Relaxed structures from a DFT study of N on Cl's site in free-standing monolayer ZrNCl (β)

They can include metastable forms and reference structures, such as a clean host or a free molecule. Learned potentials proposed many of the starting structures, and made any amorphous part.

A slab (Cl95N97Zr96), relaxed in r2SCAN+rVV10:
288
Lattice="21.6223 12.4836 0 -21.6223 12.4836 0 0 0 22" pbc="T T F"
Cl 9.011 11.447 7.849
Cl 5.409 11.453 7.848
Cl -3.606 14.561 7.849
Cl -5.412 17.678 7.848
Cl -3.591 2.077 7.874
Cl 0.012 2.074 7.912
Cl 3.574 2.071 7.934
Cl -9.005 5.204 7.86
Cl -5.396 5.196 7.864
Cl -1.792 5.192 7.874
Cl 1.803 5.196 7.887
Cl 5.4 5.187 7.878
Cl -14.425 8.339 7.878
Cl -10.817 8.326 7.865
Cl -7.207 8.318 7.86
Cl -3.603 8.316 7.859
Cl 0 8.328 7.858
Cl 3.605 8.331 7.854
Cl 7.208 8.321 7.852
Cl 10.808 8.319 7.851
Cl 14.408 8.318 7.851
Cl -12.633 11.444 7.878
Cl -9.018 11.438 7.86
Cl -5.409 11.437 7.854
Cl -1.804 11.445 7.852
Cl 12.611 11.444 7.852
Cl 16.211 11.441 7.858
Cl 19.826 11.445 7.887
Cl -19.827 11.475 7.934
Cl -16.264 11.471 7.926
Cl 1.803 11.451 7.851
Cl -14.435 14.553 7.891
Cl -10.823 14.556 7.864
Cl -7.215 14.556 7.852
Cl 0.002 14.569 7.851
Cl 3.607 14.574 7.852
Cl 7.211 14.575 7.852
Cl 10.815 14.57 7.854
Cl 14.42 14.567 7.859
Cl -12.619 17.675 7.862
Cl -9.016 17.678 7.852
Cl -1.8 17.685 7.852
Cl 1.807 17.695 7.862
Cl 5.407 17.699 7.864
Cl 9.01 17.695 7.86
Cl -3.61 20.8 7.854
Cl 0.01 20.818 7.878
Cl 3.603 20.829 7.891
Zr -7.205 4.161 9.665
Zr -3.6 4.159 9.67
Zr 0.006 4.19 9.688
Zr 3.621 4.175 9.702
Zr -12.615 7.287 9.671
Zr -9.01 7.282 9.665
Zr -5.404 7.28 9.665
Zr -1.804 7.293 9.665
Zr 1.808 7.301 9.669
Zr 5.414 7.293 9.659
Zr 9.009 7.28 9.658
Zr 12.608 7.277 9.654
Zr -18.028 10.422 9.734
Zr -14.422 10.408 9.696
Zr -10.816 10.402 9.671
Zr -7.21 10.399 9.661
Zr -3.607 10.405 9.657
Zr 0 10.412 9.657
Zr 3.608 10.415 9.653
Zr 7.211 10.41 9.652
Zr 10.809 10.403 9.653
Zr 14.407 10.398 9.657
Zr -16.238 13.524 9.734
Zr -12.622 13.521 9.679
Zr -9.015 13.518 9.661
Zr -5.411 13.52 9.654
Zr -1.803 13.526 9.653
Zr 1.804 13.531 9.654
Zr 5.409 13.533 9.653
Zr 9.01 13.53 9.654
Zr 12.609 13.526 9.657
Zr 16.205 13.52 9.665
Zr 19.799 13.506 9.688
Zr -14.413 16.639 9.68
Zr -10.815 16.639 9.662
Zr -7.213 16.638 9.653
Zr -3.608 16.638 9.652
Zr 0.002 16.646 9.658
Zr 10.813 16.649 9.661
Zr 3.607 16.651 9.662
Zr 7.21 16.653 9.661
Zr -5.414 19.756 9.653
Zr -1.807 19.753 9.659
Zr 1.808 19.767 9.68
Zr 5.404 19.775 9.679
Zr -3.617 22.872 9.669
Zr -0.003 22.865 9.702
Zr 1.772 1.058 9.754
N -5.399 3.122 10.122
N -1.781 3.109 10.137
N -10.81 6.244 10.119
N -7.205 6.24 10.118
N -3.601 6.236 10.122
N 7.209 6.241 10.119
N 0 6.273 10.125
N 3.611 6.268 10.118
N -12.616 9.364 10.133
N -9.011 9.361 10.119
N -5.406 9.359 10.115
N -1.803 9.371 10.114
N 1.805 9.38 10.112
N 5.41 9.376 10.108
N 9.009 9.363 10.108
N 12.607 9.359 10.108
N -10.815 12.48 10.124
N -7.211 12.478 10.113
N -3.606 12.485 10.109
N 0 12.49 10.108
N 3.607 12.494 10.107
N 7.21 12.491 10.107
N 10.809 12.485 10.109
N 14.406 12.481 10.114
N 17.991 12.468 10.125
N -12.613 15.6 10.128
N -9.013 15.598 10.113
N -5.411 15.599 10.107
N -1.803 15.605 10.108
N 1.804 15.609 10.112
N 5.409 15.611 10.113
N 9.012 15.61 10.113
N 12.616 15.606 10.115
N -10.813 18.721 10.112
N -7.215 18.718 10.107
N -3.613 18.715 10.108
N 0.002 18.724 10.119
N 3.607 18.727 10.128
N 7.209 18.73 10.124
N -5.42 21.835 10.112
N -1.821 21.827 10.119
N 1.786 3.146 10.176
N -16.22 9.368 10.151
N -18.07 12.514 10.238
N -14.421 12.484 10.152
N 21.593 12.485 10.176
N -16.211 15.597 10.151
N 1.812 21.845 10.151
N -7.204 4.16 11.832
N -3.591 4.154 11.833
N 3.677 4.226 11.849
N 7.223 4.17 11.848
N -12.609 7.28 11.839
N -9.006 7.28 11.832
N -5.402 7.28 11.832
N -1.818 7.302 11.838
N 1.811 7.307 11.838
N 5.426 7.307 11.828
N 9.016 7.287 11.826
N 12.612 7.281 11.822
N -10.807 10.401 11.839
N -7.206 10.4 11.829
N -3.609 10.408 11.826
N -0.002 10.412 11.826
N 3.61 10.416 11.823
N 7.215 10.414 11.821
N 10.81 10.406 11.821
N 14.406 10.4 11.825
N -12.603 13.525 11.847
N -9.007 13.521 11.829
N -5.409 13.52 11.822
N -1.804 13.523 11.821
N 1.803 13.526 11.822
N 5.409 13.529 11.822
N 9.011 13.528 11.822
N 12.606 13.526 11.826
N 16.191 13.529 11.838
N -10.806 16.645 11.831
N -7.21 16.64 11.822
N -3.609 16.633 11.821
N -0.001 16.637 11.826
N 3.606 16.64 11.831
N 7.211 16.644 11.829
N 10.815 16.645 11.829
N -1.813 19.735 11.828
N 1.802 19.748 11.847
N -5.413 19.754 11.823
N 5.41 19.757 11.847
N -0.019 22.791 11.849
N -3.621 22.867 11.838
N -0.033 4.244 11.876
N -14.408 10.399 11.863
N -16.195 13.522 11.89
N 19.732 13.511 11.876
N 3.616 22.869 11.889
N -19.805 13.516 12.011
Zr -5.405 3.122 12.289
Zr -1.793 3.116 12.253
Zr 5.422 3.135 12.326
Zr 1.784 3.267 12.329
Zr -10.808 6.241 12.288
Zr -7.206 6.241 12.286
Zr -3.604 6.241 12.289
Zr 10.813 6.242 12.282
Zr -0.01 6.304 12.302
Zr 3.634 6.281 12.291
Zr 7.218 6.25 12.289
Zr -12.608 9.36 12.301
Zr -9.007 9.361 12.288
Zr -5.406 9.363 12.284
Zr -1.808 9.382 12.285
Zr 1.808 9.384 12.282
Zr 5.415 9.382 12.279
Zr 9.012 9.367 12.278
Zr 12.607 9.359 12.277
Zr 21.487 12.426 12.328
Zr -14.4 12.484 12.319
Zr -10.805 12.482 12.293
Zr -7.208 12.48 12.282
Zr -3.607 12.487 12.278
Zr 0 12.49 12.277
Zr 3.607 12.492 12.277
Zr 7.21 12.491 12.277
Zr 10.806 12.484 12.278
Zr 14.395 12.48 12.285
Zr 17.959 12.462 12.302
Zr -12.604 15.607 12.299
Zr -9.008 15.601 12.282
Zr -5.41 15.598 12.277
Zr -1.805 15.6 12.278
Zr 1.803 15.603 12.282
Zr 5.409 15.605 12.282
Zr 9.012 15.606 12.282
Zr 12.613 15.605 12.284
Zr -7.213 18.718 12.277
Zr -3.615 18.707 12.279
Zr -0.002 18.712 12.289
Zr 3.606 18.717 12.299
Zr 7.212 18.722 12.293
Zr -5.421 21.831 12.282
Zr -1.821 21.801 12.291
Zr 1.798 21.825 12.326
Zr 5.413 21.833 12.319
Zr -17.98 12.462 12.411
N 0.843 1.594 13.023
Cl -3.594 2.088 14.109
Cl 3.676 2.121 14.133
Cl -9.005 5.199 14.089
Cl -5.402 5.199 14.088
Cl -1.803 5.189 14.11
Cl 1.8 5.249 14.122
Cl 5.437 5.247 14.114
Cl 9.028 5.216 14.094
Cl -10.801 8.317 14.096
Cl -7.203 8.32 14.089
Cl -3.608 8.329 14.091
Cl 7.22 8.342 14.086
Cl 10.815 8.327 14.083
Cl 14.407 8.315 14.083
Cl -0.006 8.354 14.1
Cl 3.616 8.352 14.092
Cl -12.591 11.44 14.109
Cl -8.999 11.441 14.092
Cl -5.405 11.444 14.085
Cl 9.012 11.449 14.082
Cl 12.604 11.442 14.084
Cl 16.186 11.432 14.1
Cl 19.778 11.421 14.121
Cl -1.806 11.451 14.084
Cl 1.804 11.454 14.083
Cl 5.412 11.454 14.082
Cl -14.375 14.578 14.118
Cl -10.794 14.567 14.095
Cl -7.204 14.562 14.084
Cl -3.607 14.559 14.082
Cl -0.002 14.558 14.083
Cl 3.606 14.56 14.085
Cl 7.211 14.562 14.084
Cl 10.811 14.563 14.085
Cl 14.407 14.565 14.091
Cl -9.004 17.686 14.085
Cl -5.412 17.674 14.082
Cl -1.813 17.664 14.086
Cl 1.799 17.662 14.094
Cl 5.412 17.668 14.095
Cl 9.016 17.677 14.092
Cl -3.623 20.781 14.092
Cl -0.023 20.756 14.114
Cl 3.612 20.765 14.118
Cl 7.221 20.788 14.109
Cl 1.802 23.844 14.132
Cl -16.184 11.424 14.152

A slab (Cl53N55Zr54, charge -1, net moment 1 μB), relaxed in rev-vdW-DF2:
162
Lattice="16.242 9.3773 0 -16.242 9.3773 0 0 0 22" pbc="T T F"
Cl -0.006 2.087 7.847
Cl -3.615 2.086 7.878
Cl -9.013 5.207 7.89
Cl -5.406 5.205 7.895
Cl -1.809 5.213 7.878
Cl 1.811 5.227 7.871
Cl 5.407 5.202 7.888
Cl -14.432 8.332 7.882
Cl -10.814 8.327 7.886
Cl -7.211 8.328 7.89
Cl -3.613 8.342 7.881
Cl 7.201 8.331 7.881
Cl 10.786 8.312 7.861
Cl -0.001 8.383 7.86
Cl 3.612 8.353 7.875
Cl -9.022 11.449 7.887
Cl -12.628 11.458 7.882
Cl -5.42 11.454 7.885
Cl -1.809 11.478 7.88
Cl 1.811 11.486 7.881
Cl 5.417 11.469 7.885
Cl 9.016 11.462 7.881
Cl -7.237 14.569 7.881
Cl -3.624 14.576 7.875
Cl 0.003 14.596 7.888
Cl 3.621 14.592 7.887
Cl -1.817 17.698 7.87
Zr 1.8 1.044 9.678
Zr -3.579 4.15 9.728
Zr -7.201 4.162 9.706
Zr 0.009 4.198 9.663
Zr 3.589 4.158 9.718
Zr -12.625 7.295 9.704
Zr -9.012 7.287 9.707
Zr -5.401 7.281 9.706
Zr -1.807 7.315 9.685
Zr 1.808 7.32 9.681
Zr 5.403 7.289 9.697
Zr 9.006 7.283 9.693
Zr -10.826 10.411 9.704
Zr -7.217 10.409 9.705
Zr -3.612 10.427 9.699
Zr 0 10.44 9.693
Zr 3.61 10.435 9.697
Zr 7.211 10.418 9.699
Zr 10.809 10.41 9.685
Zr 14.416 10.396 9.663
Zr -9.039 13.533 9.702
Zr -5.427 13.536 9.697
Zr 5.424 13.549 9.705
Zr -1.807 13.558 9.697
Zr 1.807 13.564 9.702
Zr -3.631 16.655 9.681
Zr -0.002 16.693 9.718
N -0.01 0.031 10.134
N -5.399 3.119 10.146
N -1.753 3.095 10.146
N 1.771 3.119 10.133
N -3.596 6.242 10.146
N 7.204 6.242 10.145
N 10.804 6.236 10.139
N 0.001 6.318 10.106
N 3.6 6.255 10.138
N 12.576 9.343 10.107
N -12.619 9.369 10.137
N -1.805 9.4 10.141
N 1.806 9.406 10.139
N 5.407 9.378 10.148
N 9.003 9.366 10.141
N -10.838 12.492 10.148
N -3.614 12.509 10.148
N 0.001 12.521 10.145
N -1.813 15.635 10.138
N 1.81 15.643 10.148
N -10.816 6.249 10.154
N -7.208 6.245 10.154
N -9.015 9.367 10.154
N -5.408 9.369 10.153
N -7.229 12.492 10.151
N 3.614 12.518 10.151
N 7.229 12.502 10.153
N 0.002 4.296 11.798
N -14.353 10.37 11.825
N 14.328 10.353 11.798
N -3.578 4.149 11.87
N -7.2 4.16 11.875
N 3.611 4.175 11.865
N 7.208 4.16 11.872
N -12.619 7.285 11.876
N -9.01 7.286 11.878
N -5.398 7.281 11.875
N -1.816 7.319 11.86
N 1.817 7.324 11.857
N 5.407 7.293 11.867
N 9.009 7.286 11.865
N -10.814 10.412 11.876
N -7.211 10.41 11.876
N -3.613 10.427 11.871
N -0.001 10.436 11.865
N 3.612 10.433 11.869
N 7.211 10.419 11.871
N 10.801 10.416 11.86
N -5.425 13.535 11.87
N 5.425 13.543 11.876
N -1.807 13.551 11.867
N 1.806 13.558 11.871
N -3.63 16.645 11.857
N -0.006 16.665 11.866
Zr -0.044 0.12 12.349
Zr -1.639 3.031 12.329
Zr -5.373 3.123 12.316
Zr 1.677 3.103 12.348
Zr 5.385 3.126 12.322
Zr -10.819 6.248 12.328
Zr -7.201 6.242 12.325
Zr -3.586 6.218 12.316
Zr 3.599 6.238 12.311
Zr 7.205 6.243 12.317
Zr 0 6.305 12.296
Zr -12.611 9.365 12.346
Zr -9.016 9.372 12.327
Zr -5.405 9.366 12.324
Zr -1.806 9.391 12.317
Zr 1.806 9.395 12.315
Zr 5.407 9.376 12.32
Zr 9.011 9.372 12.317
Zr 12.587 9.351 12.297
Zr -7.23 12.495 12.323
Zr -3.612 12.511 12.32
Zr 0 12.519 12.317
Zr 3.611 12.517 12.323
Zr 7.233 12.501 12.324
Zr -5.428 15.619 12.315
Zr -1.799 15.645 12.311
Zr 1.79 15.654 12.322
N 0.118 2.015 13.279
Cl -3.561 2.057 14.122
Cl 3.593 2.076 14.133
Cl -9.009 5.201 14.139
Cl -5.394 5.198 14.137
Cl -1.757 5.181 14.122
Cl 1.78 5.211 14.123
Cl 5.409 5.213 14.137
Cl 9.013 5.203 14.133
Cl -7.204 8.327 14.139
Cl -3.599 8.335 14.135
Cl 3.606 8.343 14.132
Cl 7.209 8.332 14.132
Cl 10.804 8.32 14.132
Cl -14.44 8.353 14.134
Cl 0.001 8.364 14.132
Cl 14.423 8.355 14.123
Cl -9.021 11.456 14.139
Cl -5.414 11.459 14.135
Cl -1.806 11.471 14.132
Cl 1.805 11.473 14.133
Cl 5.416 11.462 14.135
Cl 9.028 11.452 14.135
Cl -3.618 14.586 14.132
Cl -0.005 14.589 14.138
Cl 3.615 14.588 14.139
Cl -10.802 8.321 14.153

A slab (Cl95N97Zr96, charge -1, net moment 1 μB), relaxed in r2SCAN+rVV10:
288
Lattice="21.6223 12.4836 0 -21.6223 12.4836 0 0 0 22" pbc="T T F"
Cl -0.001 2.081 7.852
Cl -9.01 5.2 7.907
Cl -5.41 5.204 7.904
Cl -1.813 5.216 7.885
Cl 1.813 5.216 7.885
Cl 5.41 5.204 7.904
Cl 9.01 5.2 7.906
Cl -10.803 8.318 7.907
Cl -7.206 8.324 7.907
Cl -3.61 8.335 7.897
Cl 3.61 8.335 7.897
Cl 7.206 8.324 7.906
Cl 10.804 8.318 7.907
Cl 0 8.365 7.88
Cl -16.18 11.422 7.879
Cl -12.595 11.437 7.901
Cl -9.003 11.442 7.908
Cl -5.407 11.449 7.907
Cl 5.407 11.449 7.907
Cl 9.003 11.443 7.908
Cl 12.598 11.438 7.903
Cl 16.18 11.422 7.88
Cl -1.805 11.459 7.903
Cl 1.805 11.459 7.903
Cl -18.001 14.567 7.884
Cl -14.401 14.563 7.896
Cl -10.806 14.563 7.907
Cl -7.207 14.564 7.91
Cl -3.606 14.57 7.908
Cl 0 14.573 7.907
Cl 3.606 14.57 7.908
Cl 7.207 14.564 7.91
Cl 10.806 14.563 7.907
Cl 14.401 14.564 7.897
Cl 18.001 14.567 7.885
Cl -9.013 17.681 7.908
Cl -5.41 17.681 7.907
Cl -1.804 17.685 7.906
Cl 1.803 17.685 7.906
Cl 5.41 17.681 7.907
Cl 9.013 17.68 7.908
Cl -7.219 20.796 7.903
Cl -3.612 20.794 7.897
Cl 0 20.8 7.904
Cl 3.612 20.793 7.896
Cl 7.222 20.793 7.901
Cl -1.809 23.909 7.884
Cl 1.809 23.909 7.884
Zr -3.581 4.148 9.726
Zr 3.581 4.148 9.725
Zr -7.195 4.157 9.714
Zr 0 4.174 9.67
Zr 7.195 4.157 9.713
Zr -12.607 7.278 9.715
Zr -9.002 7.278 9.716
Zr -5.396 7.273 9.714
Zr -1.803 7.294 9.695
Zr 1.803 7.294 9.695
Zr 5.396 7.274 9.714
Zr 9.002 7.278 9.716
Zr 12.608 7.279 9.715
Zr -18.009 10.397 9.694
Zr -14.407 10.399 9.706
Zr -10.805 10.4 9.715
Zr -7.202 10.399 9.718
Zr -3.604 10.407 9.713
Zr 0 10.411 9.708
Zr 3.603 10.407 9.713
Zr 7.202 10.399 9.718
Zr 10.805 10.4 9.716
Zr 14.408 10.399 9.708
Zr 18.009 10.397 9.695
Zr -19.81 13.518 9.671
Zr -16.207 13.519 9.694
Zr -12.61 13.522 9.712
Zr -9.007 13.522 9.718
Zr -5.405 13.526 9.719
Zr -1.802 13.53 9.716
Zr 1.802 13.53 9.715
Zr 5.405 13.527 9.719
Zr 9.007 13.522 9.719
Zr 12.61 13.522 9.713
Zr 16.207 13.519 9.695
Zr 19.81 13.517 9.671
Zr -10.817 16.642 9.717
Zr -7.21 16.644 9.719
Zr 7.21 16.644 9.718
Zr 10.817 16.642 9.718
Zr -3.603 16.651 9.718
Zr 0 16.653 9.716
Zr 3.603 16.652 9.717
Zr -5.409 19.764 9.713
Zr -1.799 19.778 9.713
Zr 1.799 19.778 9.713
Zr 5.409 19.764 9.712
Zr 0 22.912 9.725
N 0 0.028 10.142
N -1.777 3.106 10.143
N 1.777 3.107 10.142
N 0 6.291 10.121
N -17.977 12.46 10.121
N 17.976 12.459 10.122
N -5.4 3.117 10.159
N 5.4 3.117 10.158
N -10.806 6.239 10.169
N -7.203 6.239 10.167
N -3.598 6.239 10.158
N 3.598 6.239 10.158
N 7.203 6.239 10.167
N 10.806 6.239 10.169
N -16.204 9.354 10.158
N -12.604 9.358 10.165
N -9.004 9.36 10.169
N -5.402 9.36 10.168
N -1.803 9.378 10.159
N 1.802 9.378 10.159
N 5.402 9.36 10.168
N 9.004 9.36 10.169
N 12.604 9.358 10.166
N 16.204 9.354 10.159
N -14.401 12.476 10.158
N -10.806 12.481 10.169
N -7.205 12.482 10.171
N -3.604 12.489 10.169
N 0 12.494 10.166
N 3.604 12.489 10.169
N 7.205 12.483 10.171
N 10.806 12.481 10.169
N 14.401 12.477 10.159
N -12.617 15.603 10.167
N -9.012 15.603 10.171
N -5.406 15.607 10.171
N -1.802 15.611 10.169
N 1.802 15.611 10.169
N 5.406 15.607 10.171
N 9.012 15.603 10.171
N 12.617 15.603 10.168
N -7.212 18.723 10.169
N -3.603 18.73 10.168
N 0 18.73 10.167
N 3.603 18.73 10.167
N 7.212 18.723 10.169
N -1.803 21.853 10.158
N 1.802 21.853 10.158
N 0.001 4.243 11.793
N -19.752 13.484 11.793
N 19.751 13.483 11.794
N -7.198 4.158 11.882
N -3.592 4.155 11.879
N 3.592 4.155 11.879
N 7.198 4.158 11.881
N -12.608 7.279 11.884
N -9.003 7.279 11.884
N -5.398 7.275 11.882
N -1.808 7.294 11.868
N 1.808 7.295 11.868
N 5.398 7.276 11.881
N 9.003 7.279 11.884
N 12.608 7.279 11.884
N -14.409 10.399 11.876
N -10.806 10.4 11.884
N -7.203 10.4 11.886
N -3.605 10.407 11.883
N 0 10.41 11.878
N 3.605 10.407 11.882
N 7.203 10.4 11.886
N 10.806 10.401 11.884
N 14.409 10.4 11.878
N -16.203 13.523 11.867
N -12.609 13.523 11.882
N -9.007 13.522 11.887
N -5.405 13.526 11.887
N -1.802 13.529 11.884
N 1.802 13.53 11.884
N 5.405 13.527 11.887
N 9.007 13.523 11.887
N 12.609 13.523 11.883
N 16.203 13.523 11.868
N -10.816 16.642 11.885
N -7.21 16.644 11.887
N 7.21 16.644 11.887
N 10.816 16.642 11.886
N -3.604 16.65 11.886
N 0 16.652 11.884
N 3.603 16.65 11.885
N -5.409 19.763 11.882
N -1.8 19.775 11.881
N 1.8 19.775 11.881
N 5.408 19.763 11.882
N -3.611 22.875 11.868
N 0 22.899 11.879
N 3.611 22.875 11.867
Zr -5.377 3.12 12.328
Zr 5.377 3.119 12.327
Zr -10.805 6.239 12.337
Zr -7.195 6.235 12.335
Zr -3.588 6.218 12.328
Zr 3.589 6.218 12.327
Zr 7.196 6.235 12.335
Zr 10.805 6.239 12.337
Zr 0 6.256 12.303
Zr -16.217 9.364 12.329
Zr -12.611 9.362 12.334
Zr -9.004 9.358 12.337
Zr -5.398 9.354 12.336
Zr -1.801 9.362 12.33
Zr 1.801 9.362 12.33
Zr 5.398 9.354 12.335
Zr 9.004 9.359 12.337
Zr 12.611 9.362 12.335
Zr 16.217 9.364 12.33
Zr -18.008 12.477 12.303
Zr -14.416 12.483 12.329
Zr -10.811 12.482 12.337
Zr -7.205 12.481 12.339
Zr -3.603 12.485 12.338
Zr 0 12.486 12.335
Zr 3.602 12.485 12.337
Zr 7.205 12.481 12.339
Zr 10.81 12.482 12.338
Zr 14.416 12.484 12.33
Zr 18.007 12.477 12.303
Zr -12.625 15.603 12.335
Zr -9.013 15.603 12.339
Zr -5.405 15.608 12.339
Zr -1.801 15.612 12.337
Zr 1.801 15.612 12.337
Zr 5.405 15.608 12.339
Zr 9.013 15.604 12.339
Zr 12.625 15.603 12.336
Zr -7.21 18.726 12.337
Zr -3.6 18.736 12.335
Zr 0 18.739 12.335
Zr 3.6 18.736 12.335
Zr 7.209 18.726 12.337
Zr -1.789 21.871 12.328
Zr 1.789 21.871 12.327
Zr -0.001 0.118 12.365
Zr -1.696 3.06 12.363
Zr 1.698 3.062 12.364
N 0.004 2.078 13.375
Cl -9.005 5.199 14.145
Cl -5.398 5.197 14.145
Cl -1.768 5.186 14.133
Cl 1.769 5.187 14.133
Cl 5.399 5.197 14.145
Cl 9.005 5.199 14.145
Cl -14.41 8.32 14.143
Cl -10.807 8.32 14.145
Cl -7.203 8.32 14.145
Cl -3.598 8.322 14.142
Cl 0 8.335 14.136
Cl 3.598 8.322 14.142
Cl 7.203 8.32 14.145
Cl 10.807 8.32 14.146
Cl 14.409 8.32 14.143
Cl -16.206 11.437 14.135
Cl -12.609 11.44 14.143
Cl -9.006 11.441 14.147
Cl -5.404 11.444 14.146
Cl -1.801 11.449 14.143
Cl 1.801 11.449 14.143
Cl 5.403 11.444 14.146
Cl 9.006 11.441 14.147
Cl 12.608 11.44 14.143
Cl 16.206 11.437 14.136
Cl -19.816 11.477 14.133
Cl 19.816 11.477 14.134
Cl -18.046 14.542 14.132
Cl 18.048 14.542 14.133
Cl -14.418 14.559 14.141
Cl -10.812 14.562 14.146
Cl -7.208 14.564 14.148
Cl -3.604 14.568 14.147
Cl 0 14.569 14.146
Cl 3.603 14.568 14.147
Cl 7.207 14.564 14.148
Cl 10.812 14.562 14.146
Cl 14.418 14.56 14.142
Cl -9.013 17.684 14.147
Cl -5.407 17.687 14.146
Cl -1.802 17.69 14.145
Cl 1.802 17.691 14.145
Cl 5.407 17.687 14.146
Cl 9.013 17.684 14.147
Cl -3.606 20.811 14.142
Cl 0 20.814 14.145
Cl 3.606 20.811 14.141

A slab (Cl53N55Zr54, charge -2), relaxed in rev-vdW-DF2:
162
Lattice="16.242 9.3773 0 -16.242 9.3773 0 0 0 22" pbc="T T F"
Cl -0.001 2.083 7.843
Cl -5.407 5.206 7.891
Cl -1.811 5.224 7.88
Cl 1.81 5.224 7.88
Cl 5.407 5.206 7.891
Cl -10.777 8.306 7.857
Cl -7.195 8.327 7.881
Cl 7.195 8.327 7.881
Cl 10.777 8.306 7.857
Cl -3.61 8.351 7.877
Cl 0 8.395 7.857
Cl 3.609 8.352 7.877
Cl -12.617 11.459 7.88
Cl -9.009 11.453 7.877
Cl -5.414 11.461 7.883
Cl -1.809 11.486 7.881
Cl 1.809 11.486 7.881
Cl 5.414 11.461 7.883
Cl 9.01 11.453 7.877
Cl 12.617 11.459 7.88
Cl -7.237 14.571 7.881
Cl -3.623 14.579 7.877
Cl 0 14.595 7.891
Cl 3.623 14.579 7.877
Cl 7.237 14.571 7.88
Cl -1.814 17.7 7.88
Cl 1.814 17.7 7.88
Zr -3.573 4.146 9.745
Zr 3.572 4.146 9.746
Zr -7.198 4.157 9.709
Zr 0 4.184 9.689
Zr 7.198 4.157 9.709
Zr -12.613 7.284 9.693
Zr -9.004 7.282 9.702
Zr -5.394 7.281 9.709
Zr -1.804 7.315 9.693
Zr 1.804 7.315 9.693
Zr 5.394 7.281 9.709
Zr 9.004 7.282 9.702
Zr 12.613 7.283 9.693
Zr -14.423 10.411 9.69
Zr -10.81 10.407 9.693
Zr -7.209 10.411 9.707
Zr -3.607 10.432 9.707
Zr 0 10.442 9.702
Zr 3.607 10.432 9.707
Zr 7.209 10.411 9.707
Zr 10.809 10.407 9.693
Zr 14.423 10.411 9.689
Zr -5.427 13.541 9.707
Zr 5.426 13.541 9.707
Zr -1.804 13.569 9.709
Zr 1.804 13.569 9.709
Zr 0 16.714 9.746
N -10.802 6.237 10.146
N -3.595 6.25 10.148
N 10.802 6.237 10.146
N 0 6.329 10.109
N 3.595 6.25 10.148
N -12.566 9.339 10.108
N 12.566 9.339 10.108
N -8.998 9.362 10.146
N -1.804 9.407 10.146
N 1.804 9.407 10.146
N 8.998 9.362 10.146
N -10.837 12.491 10.148
N 10.837 12.491 10.148
N -1.811 15.642 10.148
N 1.81 15.642 10.148
N 0 0.047 10.15
N -1.764 3.102 10.151
N 1.764 3.102 10.15
N -7.201 6.242 10.152
N 7.201 6.241 10.152
N -5.402 9.373 10.154
N 5.402 9.373 10.154
N -7.229 12.495 10.154
N -3.611 12.516 10.154
N 0 12.523 10.152
N 3.611 12.516 10.154
N 7.229 12.495 10.154
N -0.001 4.311 11.802
N -14.313 10.347 11.802
N 14.313 10.347 11.802
N -7.208 4.161 11.879
N -3.613 4.169 11.881
N 3.613 4.17 11.881
N 7.208 4.161 11.879
N -9.007 7.284 11.875
N -5.403 7.288 11.879
N -1.819 7.325 11.869
N 1.819 7.325 11.869
N 5.403 7.288 11.879
N 9.007 7.284 11.875
N -10.793 10.416 11.868
N -7.207 10.414 11.88
N -3.611 10.432 11.88
N 0 10.438 11.875
N 3.611 10.432 11.88
N 7.207 10.415 11.88
N 10.793 10.416 11.868
N -5.424 13.537 11.88
N 5.424 13.537 11.88
N -1.805 13.557 11.879
N 1.805 13.557 11.879
N -3.63 16.642 11.868
N 3.63 16.643 11.869
N 0 16.668 11.881
Zr -5.378 3.126 12.322
Zr 5.378 3.126 12.322
Zr -10.818 6.246 12.323
Zr -7.202 6.242 12.324
Zr -3.591 6.22 12.322
Zr 3.591 6.22 12.322
Zr 7.202 6.242 12.324
Zr 10.818 6.245 12.323
Zr 0 6.292 12.302
Zr -12.597 9.357 12.302
Zr -9.013 9.371 12.323
Zr -5.403 9.369 12.327
Zr -1.805 9.389 12.323
Zr 1.805 9.389 12.323
Zr 5.403 9.37 12.327
Zr 9.013 9.371 12.323
Zr 12.597 9.357 12.302
Zr -7.231 12.497 12.327
Zr -3.608 12.516 12.326
Zr 0 12.523 12.324
Zr 3.608 12.517 12.327
Zr 7.231 12.498 12.327
Zr -1.787 15.66 12.322
Zr 1.787 15.66 12.322
Zr 0 0.205 12.402
Zr -1.627 3.023 12.402
Zr 1.626 3.022 12.403
N 0 2.084 13.3
Cl -1.777 5.205 14.145
Cl 1.777 5.205 14.145
Cl -10.797 8.318 14.149
Cl -7.206 8.331 14.148
Cl 7.207 8.331 14.148
Cl 10.797 8.318 14.149
Cl -14.427 8.362 14.145
Cl 0 8.372 14.149
Cl 14.427 8.361 14.145
Cl -12.651 11.439 14.145
Cl 12.65 11.439 14.145
Cl -5.414 11.461 14.149
Cl -1.807 11.474 14.148
Cl 1.807 11.475 14.148
Cl 5.414 11.461 14.149
Cl -7.228 14.579 14.148
Cl 7.229 14.579 14.148
Cl -5.415 5.21 14.156
Cl 5.415 5.21 14.157
Cl -3.606 8.345 14.15
Cl 3.606 8.346 14.15
Cl -9.016 11.453 14.15
Cl 9.016 11.453 14.15
Cl -3.619 14.585 14.15
Cl 0 14.587 14.156
Cl 3.619 14.585 14.15
